Relaxed surfaces of NiSiLi2 (P63/mmc)

Miller indices refer to the conventional cell with roughly a = 4.0 Å, c = 7.5 Å. A slab's termination, or an adsorbate's site, needn't be the most stable one. Unless it was free, the lattice is the bulk crystal's, which may come from another functional.

A (0001) slab (8 Li, 4 Ni and 4 Si atoms), relaxed in r2SCAN:
16
Lattice="3.903 0 0 -1.9515 3.3801 0 0 0 29.6393" pbc="T T F"
Li 0 2.253 7.172
Si 1.951 1.127 8.493
Ni 0 0 8.622
Li 0 2.253 9.948
Li 1.951 1.127 11.235
Ni 0 0 12.563
Si 0 2.253 12.678
Li 1.951 1.127 14.046
Li 0 2.253 15.593
Si 1.951 1.127 16.961
Ni 0 0 17.076
Li 0 2.253 18.404
Li 1.951 1.127 19.691
Ni 0 0 21.017
Si 0 2.253 21.147
Li 1.951 1.127 22.468
